Relaxed structures from a DFT study of interstitial H near the interface of HfO2 on Si(001)

They can include metastable forms and reference structures, such as a clean host or a free molecule. Learned potentials proposed many of the starting structures, and made any amorphous part.

A periodic cell (H5Hf39O90Si104, charge +1), relaxed in HSE06:
238
Lattice="10.8885 0 0 0 10.8885 0 -0.3885 -0.5417 31.6355" pbc="T T T"
O 1.33 9.362 0.175
O 1.191 4.146 0.279
Si 7.627 8.389 0.383
Si 0.164 10.494 0.409
Si 5.346 10.705 0.436
Si 2.412 3.084 0.541
Si 5.827 4.98 0.727
Si 10.877 5.193 0.656
Si 2.383 8.23 0.71
Si 7.438 3.187 0.752
Si 1.24 1.326 1.683
Si 9.32 9.488 1.689
Si 6.527 1.338 1.843
Si 9.305 4.035 1.924
Si 3.974 4.115 1.932
Si 6.693 6.802 1.897
Si 3.921 9.507 1.897
Si 1.136 6.75 1.981
Si 8.01 -0.014 3.109
Si 10.728 2.612 3.145
Si 2.548 0.028 3.185
Si 5.282 8.129 3.235
Si 10.618 8.159 3.201
Si 5.212 2.662 3.282
Si 2.587 5.449 3.279
Si 8.051 5.478 3.293
Si 9.354 1.31 4.537
Si 1.191 4.021 4.533
Si 1.152 9.528 4.518
Si 6.667 9.522 4.529
Si 3.873 1.323 4.635
Si 6.628 4.067 4.567
Si 3.912 6.81 4.628
Si 9.379 6.81 4.658
Si 5.292 -0.036 5.919
Si 10.696 -0.031 5.92
Si 8.004 2.694 5.901
Si 5.271 5.419 5.949
Si 10.758 5.405 5.928
Si 2.516 8.175 5.918
Si 7.986 8.175 5.946
Si 2.524 2.702 5.956
Si 1.16 1.335 7.286
Si 6.643 1.336 7.285
Si 3.903 4.06 7.311
Si 9.367 4.054 7.264
Si 1.204 6.779 7.305
Si 6.632 6.799 7.287
Si 3.909 9.506 7.27
Si 9.352 9.51 7.314
Si 2.549 -0.018 8.612
Si 10.709 2.704 8.644
Si 8.014 5.432 8.606
Si 5.253 8.139 8.639
Si 7.991 -0.019 8.671
Si 5.278 2.692 8.653
Si 2.56 5.426 8.683
Si 10.712 8.136 8.657
Si 3.886 1.327 9.997
Si 9.363 1.353 10.015
Si 1.18 4.049 10.025
Si 6.66 4.088 9.97
Si 3.937 6.782 10.037
Si 9.354 6.76 10.013
Si 1.214 9.508 9.982
Si 6.601 9.496 10.012
Si -0.129 -0.008 11.338
Si 8.02 2.759 11.339
Si 7.946 8.092 11.347
Si 5.224 -0.031 11.367
Si 2.543 2.68 11.381
Si 5.31 5.402 11.376
Si 10.723 5.416 11.393
Si 2.561 8.157 11.359
Si 6.577 1.436 12.61
Si 9.356 9.486 12.583
Si 3.932 4.037 12.714
Si 1.239 6.776 12.716
Si 1.198 1.331 12.785
Si 9.372 4.069 12.785
Si 6.635 6.735 12.8
Si 3.883 9.49 12.777
Si 7.986 0.05 13.781
Si 10.687 8.136 13.966
Si 5.27 2.704 14.117
Si 2.641 5.42 14.082
Si 5.223 8.09 14.124
Si 2.543 -0.03 14.179
Si -0.118 2.738 14.158
Si 8.015 5.382 14.202
Si 6.689 9.599 15.13
Si 9.24 1.326 15.268
Si 9.489 6.753 15.449
Si 1.118 9.421 15.418
Si 3.967 1.302 15.546
Si 1.314 4.106 15.518
Si 6.601 4.035 15.58
Si 3.924 6.727 15.614
Si 8.123 8.355 16.412
Si 10.321 -0.275 16.532
Si 1.996 7.627 16.647
Si 5.569 0 16.726
Si 7.688 2.304 16.746
Si 0.368 5.862 16.78
Si 2.931 2.971 16.865
Si 5.156 5.218 17.077
O 9.173 9.508 17.191
O 6.647 1.123 17.303
O 6.979 7.683 17.312
O 4.067 4.009 17.542
H 8.39 2.843 17.938
O 10.572 0.456 17.995
H 2.211 8.073 18.041
O 5.02 9.93 17.965
O 2.361 2.39 18.295
O 0.112 5.412 18.332
O 5.723 5.781 18.515
Hf 5.978 8.035 18.998
Hf 9.212 10.266 19.279
Hf 0.958 1.449 19.419
O 7.707 9.01 19.402
H 1.838 4.854 19.477
O 1.68 10.371 19.517
O 3.919 7.97 19.573
Hf 3.681 10.06 19.68
O 10.529 2.889 19.776
O 8.528 6.177 19.794
O 8.078 0.928 19.896
O 4.323 1.121 19.935
Hf 10.046 4.902 20.026
O 5.944 3.038 20.063
Hf 3.948 3.178 20.142
O 2.565 4.793 20.109
O 10.101 8.79 20.28
Hf 6.792 5.006 20.437
O 5.477 9.8 20.64
O 8.46 3.808 20.682
O 6.496 7.162 20.728
O 10.486 0.421 20.754
Hf 6.247 0.926 20.787
O 2.041 2.119 21.008
O 4.766 5.1 21.048
Hf 3.376 6.752 21.15
Hf 8.373 7.882 21.149
Hf 9.205 2.037 21.381
O 0.459 5.247 21.495
O 1.522 7.69 21.54
Hf 0.839 9.624 21.452
O 2.925 10.128 21.606
O 7.633 9.906 21.876
O 7.318 1.948 22.206
O 3.906 2.994 22.201
O 9.188 6.335 22.332
Hf 1.678 3.786 22.387
O 4.433 7.747 22.367
O 6.88 4.983 22.484
O -0.223 2.846 22.579
O 5.218 0.539 22.65
Hf 3.176 0.872 22.76
O 10.203 8.744 22.82
Hf 5.738 9.18 22.767
O 2.99 5.489 22.873
Hf 0.192 6.777 22.965
O 1.08 -0.203 23.241
Hf 4.991 4.595 23.207
O 7.457 7.97 23.212
O 9.242 0.772 23.378
O 2.02 2.26 23.712
Hf 8.644 9.765 23.709
Hf 7.862 6.026 24.002
Hf 0.175 1.484 24.112
Hf 6.778 1.512 24.122
O 0.869 5.05 24.058
O 1.632 7.762 24.313
O 5.855 3.228 24.356
O 6.71 10.379 24.371
O 3.317 -0.223 24.491
O 5.761 6.013 24.508
O 9.939 6.665 24.797
O 5.012 8.632 24.766
O 3.652 4.305 25.044
Hf 2.611 6.046 24.952
O 8.549 4.434 25.22
Hf 1.662 9.598 25.276
O 0.248 2.879 25.545
O 5.174 1.331 25.652
O 8.873 9.641 25.693
O 0.738 0.421 25.789
O 8.001 1.546 25.763
Hf 10.522 4.827 25.773
O 7.682 7.077 25.808
Hf 4.769 10.283 25.938
Hf 5.712 7.28 26.099
Hf 4.416 3.045 26.348
O 1.427 5.722 26.54
O 3.682 6.874 26.464
Hf 9.437 7.796 26.559
O 0.362 8.737 26.703
O 3.045 9.527 26.791
Hf 7.842 3.301 26.902
O 5.978 4.185 26.885
O 6.241 9.208 27.051
Hf 8.038 -0.129 27.331
O 2.557 2.72 27.318
Hf 0.519 1.851 27.369
O 9.822 3.427 27.372
O 9.913 6.02 27.499
O 9.847 0.526 27.861
O 4.52 0.299 27.975
O 7.142 1.696 28.045
Hf 2.403 6.712 28.129
O 6.148 6.741 28.104
O 8.939 8.928 28.195
O 1.455 0.245 28.548
O 3.727 5.293 28.64
O 7.846 4.333 28.748
Hf -0.053 9.75 28.703
O 4.773 2.949 28.763
Hf 5.88 4.891 28.892
Hf 3.13 9.957 28.851
Hf 10.168 4.669 29.03
O 1.64 8.49 28.99
O 0.59 3.01 29.077
Hf 2.567 3.633 29.147
O 6.948 -0.457 29.191
O 1.263 5.397 29.169
O 4.332 8.39 29.183
Hf 6.328 8.479 29.192
Hf 5.669 1.167 29.292
O 7.469 7.372 30.487
O 10.236 10.263 30.522
O 4.418 -0.066 30.632
O 2.794 2.454 30.745
O 5.367 4.86 30.799
H 7.251 2.305 30.903
O 9.812 5.139 30.911
H 2.648 7.017 31.187
O 6.06 9.009 31.569

A periodic cell (H5Hf39O90Si104, net moment 1 μB), relaxed in HSE06:
238
Lattice="10.8885 0 0 0 10.8885 0 -0.3885 -0.5417 31.6355" pbc="T T T"
O 1.304 9.355 0.179
O 1.162 4.136 0.299
Si 7.619 8.389 0.405
Si 0.143 10.492 0.405
Si 5.341 10.707 0.437
Si 2.386 3.078 0.556
Si 5.81 4.977 0.74
Si 10.852 5.191 0.658
Si 2.365 8.228 0.706
Si 7.419 3.187 0.763
Si 1.212 1.323 1.684
Si 9.304 9.493 1.696
Si 6.504 1.34 1.849
Si 9.279 4.04 1.93
Si 3.948 4.117 1.935
Si 6.667 6.804 1.905
Si 3.9 9.514 1.885
Si 1.109 6.753 1.974
Si 7.986 -0.01 3.107
Si 10.699 2.613 3.14
Si 2.522 0.027 3.177
Si 5.252 8.137 3.226
Si 10.595 8.161 3.197
Si 5.186 2.664 3.28
Si 2.556 5.452 3.27
Si 8.023 5.482 3.294
Si 9.32 1.318 4.528
Si 1.158 4.028 4.521
Si 1.122 9.534 4.508
Si 6.634 9.529 4.518
Si 3.841 1.329 4.624
Si 6.594 4.074 4.559
Si 3.873 6.824 4.608
Si 9.348 6.819 4.651
Si 5.258 -0.03 5.905
Si 10.661 -0.025 5.902
Si 2.488 2.71 5.94
Si 7.969 2.701 5.887
Si 5.226 5.432 5.92
Si 10.724 5.411 5.914
Si 2.48 8.182 5.903
Si 7.949 8.183 5.932
Si 9.328 4.064 7.243
Si 3.869 9.515 7.249
Si 1.119 1.345 7.262
Si 6.604 1.348 7.267
Si 3.862 4.081 7.283
Si 1.164 6.791 7.286
Si 6.58 6.809 7.256
Si 9.311 9.524 7.293
Si 2.505 -0.009 8.583
Si 5.238 2.718 8.616
Si 10.667 2.711 8.619
Si 7.956 5.44 8.565
Si 5.21 8.15 8.614
Si 10.667 8.149 8.631
Si 7.951 -0.006 8.651
Si 2.514 5.437 8.66
Si 3.835 1.362 9.939
Si 6.623 4.096 9.946
Si 9.322 1.368 9.994
Si 1.125 4.065 9.996
Si 3.889 6.796 10.007
Si 9.279 6.778 9.957
Si 1.165 9.523 9.955
Si 6.551 9.515 9.981
Si 5.176 0.022 11.3
Si 10.714 0.009 11.316
Si 2.491 2.689 11.338
Si 7.981 2.768 11.325
Si 5.265 5.413 11.334
Si 10.626 5.428 11.323
Si 7.896 8.111 11.311
Si 2.51 8.171 11.322
Si 6.541 1.438 12.587
Si 1.138 6.78 12.621
Si 9.303 9.503 12.553
Si 3.9 4.026 12.656
Si 3.83 9.558 12.691
Si 1.151 1.354 12.761
Si 9.324 4.084 12.771
Si 6.588 6.746 12.755
Si 7.943 0.053 13.78
Si 2.518 5.396 13.92
Si 10.633 8.15 13.919
Si 5.195 8.186 13.991
Si 2.497 -0.006 14.15
Si 5.226 2.701 14.085
Si -0.148 2.763 14.153
Si 7.952 5.398 14.18
Si 6.646 9.598 15.137
Si 3.592 6.991 15.187
Si 9.204 1.342 15.258
Si 9.428 6.778 15.4
Si 1.031 9.469 15.371
Si 3.94 1.308 15.518
Si 1.328 4.128 15.493
Si 6.574 3.998 15.55
Si 8.06 8.341 16.437
Si 10.261 -0.262 16.528
H 4.584 6.196 16.65
Si 1.893 7.692 16.58
Si 5.519 -0.005 16.725
Si 7.655 2.288 16.73
Si 0.317 5.884 16.691
Si 2.935 2.959 16.874
O 9.122 9.506 17.18
O 6.606 1.119 17.282
Si 5.31 5.016 17.285
O 6.943 7.655 17.361
O 4.095 3.914 17.657
H 8.344 2.845 17.921
H 2.345 8.06 17.94
O 10.587 0.4 18.002
O 4.978 9.926 17.95
O 2.291 2.269 18.195
O -0.007 5.413 18.201
O 5.955 5.557 18.666
Hf 6.028 7.99 19.117
Hf 9.261 10.212 19.305
Hf 1.023 1.368 19.445
O 7.77 8.945 19.442
O 1.703 10.271 19.53
O 3.958 7.849 19.58
Hf 3.707 9.983 19.697
O 10.606 2.807 19.784
O 8.113 0.864 19.901
O 8.649 6.129 19.909
O 4.354 1.043 19.961
Hf 10.168 4.826 19.96
O 6.019 2.961 20.125
Hf 3.993 3.15 20.263
O 10.162 8.729 20.293
O 2.535 4.549 20.503
Hf 6.901 4.921 20.523
O 5.528 9.694 20.602
O 8.566 3.746 20.679
O 10.521 0.352 20.772
Hf 6.281 0.876 20.801
O 6.583 7.101 20.803
O 2.126 1.97 21.049
O 4.864 5.035 21.11
Hf 3.369 6.592 21.161
Hf 8.459 7.829 21.207
Hf 9.252 1.975 21.395
O 0.381 5.252 21.548
Hf 0.887 9.553 21.473
O 1.551 7.62 21.59
O 2.969 10.051 21.624
O 7.649 9.865 21.909
O 7.358 1.895 22.224
O 4.064 2.863 22.282
Hf 1.696 3.787 22.297
O 4.451 7.658 22.338
O 9.172 6.318 22.462
O -0.181 2.797 22.563
O 6.94 4.89 22.574
O 5.266 0.433 22.651
Hf 3.221 0.833 22.748
O 10.197 8.703 22.827
Hf 5.746 9.082 22.771
O 3.061 5.429 22.953
Hf 0.193 6.739 23.016
O 1.105 -0.274 23.268
Hf 5.038 4.519 23.263
O 7.464 7.946 23.283
O 9.288 0.735 23.401
O 2.068 2.229 23.681
Hf 8.651 9.741 23.734
Hf 0.245 1.459 24.101
Hf 6.793 1.47 24.128
O 0.895 5.026 24.078
Hf 7.874 5.993 24.057
O 1.654 7.716 24.358
O 6.718 10.341 24.436
O 3.335 -0.282 24.497
O 5.962 3.214 24.462
O 5.764 5.979 24.545
O 5.019 8.573 24.769
O 9.971 6.637 24.866
Hf 2.64 5.989 24.971
O 3.688 4.245 25.104
O 8.583 4.402 25.251
Hf 1.687 9.565 25.277
O 5.155 1.295 25.621
O 0.282 2.843 25.553
O 8.893 9.592 25.722
O 0.769 0.39 25.803
O 8.018 1.499 25.777
Hf 10.554 4.787 25.791
O 7.689 7.023 25.88
Hf 4.804 10.244 25.915
Hf 5.715 7.239 26.124
Hf 4.433 2.987 26.394
O 3.691 6.832 26.501
O 1.448 5.656 26.57
Hf 9.452 7.755 26.592
O 0.379 8.707 26.743
O 3.077 9.483 26.798
Hf 7.846 3.268 26.885
O 5.983 4.158 26.928
O 6.253 9.171 27.07
Hf 8.053 -0.161 27.331
O 2.563 2.677 27.348
Hf 0.528 1.813 27.371
O 9.825 3.374 27.378
O 9.939 5.977 27.533
O 9.862 0.485 27.867
O 4.537 0.288 27.962
O 7.142 1.669 28.04
Hf 2.387 6.659 28.142
O 6.148 6.709 28.138
O 8.946 8.893 28.228
O 1.469 0.21 28.566
O 3.724 5.264 28.676
Hf -0.037 9.715 28.708
O 4.775 2.922 28.798
O 7.863 4.298 28.761
Hf 3.149 9.923 28.825
Hf 5.894 4.862 28.908
Hf 10.151 4.616 29.038
O 1.667 8.454 29.011
O 0.586 2.968 29.092
O 6.966 -0.475 29.205
Hf 2.56 3.603 29.163
O 1.259 5.352 29.203
O 4.378 8.404 29.241
Hf 6.36 8.46 29.195
Hf 5.678 1.138 29.29
O 7.478 7.362 30.521
O 10.219 10.259 30.522
O 4.429 -0.053 30.644
O 2.778 2.438 30.773
O 5.369 4.851 30.817
H 7.245 2.31 30.919
O 9.786 5.125 30.915
H 2.633 7.007 31.192
O 6.067 9.016 31.604

A periodic cell (H5Hf39O90Si104, charge -1), relaxed in HSE06:
238
Lattice="10.8885 0 0 0 10.8885 0 -0.3885 -0.5417 31.6355" pbc="T T T"
O 6.547 9.629 0.037
O 1.375 9.383 0.18
O 1.205 4.164 0.319
Si 7.668 8.423 0.416
Si 0.188 10.493 0.402
Si 5.451 10.787 0.505
Si 2.414 3.086 0.572
Si 5.861 4.983 0.744
Si -0.006 5.21 0.66
Si 2.435 8.259 0.715
Si 7.482 3.202 0.796
Si 1.244 1.331 1.698
Si 9.366 9.498 1.722
Si 6.595 1.377 1.94
Si 4.001 4.117 1.942
Si 6.714 6.82 1.907
Si 3.969 9.551 1.896
Si 9.331 4.062 1.963
Si 1.166 6.775 1.972
Si 2.571 0.041 3.193
Si 8.065 -0.002 3.158
Si 10.747 2.626 3.169
Si 5.302 8.152 3.241
Si 10.658 8.17 3.221
Si 5.237 2.691 3.326
Si 2.608 5.463 3.276
Si 8.065 5.503 3.316
Si 1.214 4.04 4.542
Si 1.18 9.545 4.537
Si 6.689 9.534 4.546
Si 9.388 1.329 4.577
Si 6.646 4.098 4.6
Si 3.93 6.829 4.631
Si 3.886 1.34 4.651
Si 9.4 6.831 4.673
Si 5.306 -0.024 5.93
Si 10.726 -0.018 5.947
Si 8.019 2.711 5.923
Si 10.773 5.418 5.938
Si 2.535 8.187 5.931
Si 2.537 2.719 5.971
Si 5.281 5.445 5.968
Si 8.003 8.189 5.964
Si 1.178 1.354 7.308
Si 6.65 1.351 7.298
Si 3.913 4.079 7.323
Si 9.381 4.073 7.278
Si 1.214 6.794 7.314
Si 6.644 6.819 7.304
Si 3.923 9.52 7.283
Si 9.365 9.527 7.328
Si 2.562 -0.004 8.628
Si 8.021 5.445 8.62
Si 7.996 -0.006 8.682
Si 5.282 2.706 8.663
Si 10.715 2.72 8.658
Si 2.563 5.438 8.692
Si 10.719 8.147 8.666
Si 5.261 8.154 8.653
Si 3.891 1.344 10.012
Si 9.361 1.371 10.022
Si 1.184 4.063 10.038
Si 6.662 4.1 9.979
Si 3.937 6.794 10.043
Si 9.359 6.775 10.023
Si 1.215 9.523 9.989
Si 6.603 9.513 10.022
Si -0.13 0.013 11.339
Si 5.227 -0.016 11.378
Si 2.541 2.692 11.396
Si 8.009 2.764 11.351
Si 5.301 5.408 11.379
Si 10.72 5.426 11.4
Si 7.943 8.106 11.353
Si 2.558 8.168 11.361
Si 6.566 1.447 12.636
Si 9.347 9.514 12.577
Si 3.931 4.045 12.728
Si 1.238 6.784 12.717
Si 1.189 1.343 12.798
Si 9.367 4.071 12.784
Si 6.622 6.746 12.795
Si 3.871 9.509 12.775
Si 7.981 0.062 13.803
Si 10.68 8.162 13.94
Si 5.241 2.695 14.149
Si 2.631 5.426 14.087
Si 5.208 8.105 14.112
Si 2.538 -0.017 14.19
Si -0.124 2.755 14.17
Si 7.99 5.378 14.183
Si 6.661 9.611 15.134
Si 9.24 1.339 15.287
Si 9.456 6.779 15.384
Si 1.102 9.434 15.408
Si 1.325 4.096 15.521
Si 3.908 1.323 15.592
Si 6.58 4.043 15.577
Si 3.92 6.745 15.597
Si 8.091 8.35 16.402
Si 10.305 10.603 16.543
Si 1.977 7.629 16.613
Si 5.527 0.005 16.731
Si 7.664 2.309 16.748
Si 0.334 5.879 16.675
Si 2.743 2.845 16.993
H 1.397 1.76 17.054
Si 5.09 5.193 17.052
O 9.15 9.48 17.168
O 6.621 1.126 17.28
O 6.966 7.662 17.307
O 3.968 4.043 17.374
H 8.361 2.845 17.942
O 10.52 0.371 18.034
H 2.173 8.055 18.016
O 5 9.928 17.97
O -0.022 5.442 18.191
O 5.692 5.744 18.486
O 2.693 2.507 18.634
Hf 5.961 7.965 19.015
Hf 1.056 1.429 19.265
Hf 9.219 10.214 19.296
O 7.705 8.952 19.411
O 1.712 10.349 19.469
O 3.897 7.883 19.569
O 10.618 2.832 19.727
Hf 3.689 9.994 19.711
O 8.593 6.131 19.847
O 8.089 0.879 19.868
Hf 10.134 4.842 19.926
O 5.982 3.004 20.026
O 4.351 1.022 20.099
Hf 3.957 3.168 20.218
O 10.108 8.729 20.293
Hf 6.83 4.923 20.43
O 2.502 4.598 20.526
O 8.53 3.754 20.608
O 5.489 9.68 20.638
O 10.513 0.374 20.723
O 6.519 7.082 20.707
Hf 6.279 0.833 20.813
O 2.05 1.963 21.067
O 4.832 5.057 21.066
Hf 3.323 6.6 21.126
Hf 8.375 7.816 21.136
Hf 9.245 1.994 21.326
Hf 0.838 9.603 21.441
O 0.329 5.26 21.528
O 1.504 7.645 21.56
O 2.913 10.051 21.619
O 7.586 9.935 21.898
O 7.349 1.924 22.178
O 4.028 2.887 22.271
Hf 1.657 3.784 22.261
O 4.42 7.653 22.319
O 9.135 6.353 22.417
O -0.229 2.81 22.546
O 6.913 4.931 22.484
O 5.254 0.466 22.673
Hf 3.196 0.891 22.669
O 10.173 8.735 22.83
Hf 5.679 9.095 22.754
O 3.041 5.438 22.941
Hf 0.158 6.764 22.973
Hf 5.021 4.528 23.213
O 7.404 7.963 23.214
O 1.054 -0.276 23.264
O 9.243 0.74 23.389
O 2.036 2.232 23.672
Hf 8.612 9.747 23.695
O 0.857 5.041 24.049
Hf 7.83 6.01 24.004
Hf 0.209 1.468 24.071
Hf 6.773 1.49 24.073
O 1.628 7.715 24.337
O 6.013 3.253 24.393
O 3.307 -0.266 24.454
O 5.732 5.989 24.51
O 6.662 10.355 24.466
O 9.927 6.649 24.828
O 4.966 8.568 24.751
Hf 2.607 5.977 24.929
O 3.667 4.233 25.091
O 8.539 4.424 25.207
Hf 1.659 9.587 25.201
O 0.232 2.849 25.53
O 5.115 1.35 25.585
Hf 10.503 4.794 25.748
O 8.861 9.606 25.688
O 0.741 0.402 25.786
O 7.988 1.513 25.751
O 7.642 7.043 25.838
Hf 4.803 10.277 25.845
Hf 5.666 7.243 26.102
Hf 4.36 2.988 26.414
O 1.399 5.625 26.53
O 3.645 6.806 26.491
Hf 9.414 7.768 26.546
O 0.341 8.717 26.711
O 3.067 9.465 26.733
Hf 7.78 3.288 26.829
O 5.918 4.181 26.904
O 6.214 9.184 27.044
Hf 8.01 -0.129 27.278
Hf 0.47 1.82 27.343
O 9.76 3.377 27.346
O 2.492 2.686 27.351
O 9.896 5.985 27.501
O 4.491 0.319 27.925
O 9.823 0.479 27.852
O 7.113 1.707 28.008
Hf 2.289 6.615 28.09
O 6.077 6.737 28.137
O 8.9 8.888 28.199
O 1.43 0.2 28.538
O 7.814 4.334 28.727
O 3.649 5.274 28.702
Hf -0.08 9.709 28.671
Hf 3.104 9.897 28.693
O 4.72 2.943 28.77
Hf 5.834 4.877 28.885
Hf 10.06 4.61 29.01
O 1.65 8.423 28.951
O 0.508 2.958 29.084
O 6.961 -0.437 29.152
Hf 2.48 3.6 29.169
O 1.178 5.335 29.181
Hf 6.392 8.497 29.171
Hf 5.639 1.154 29.261
O 4.434 8.57 29.341
O 7.498 7.407 30.524
O 10.235 10.22 30.518
O 4.597 0.128 30.768
O 2.752 2.435 30.764
O 5.396 4.838 30.815
O 9.783 5.098 30.918
H 7.315 2.297 30.965
H 2.696 7.034 31.199
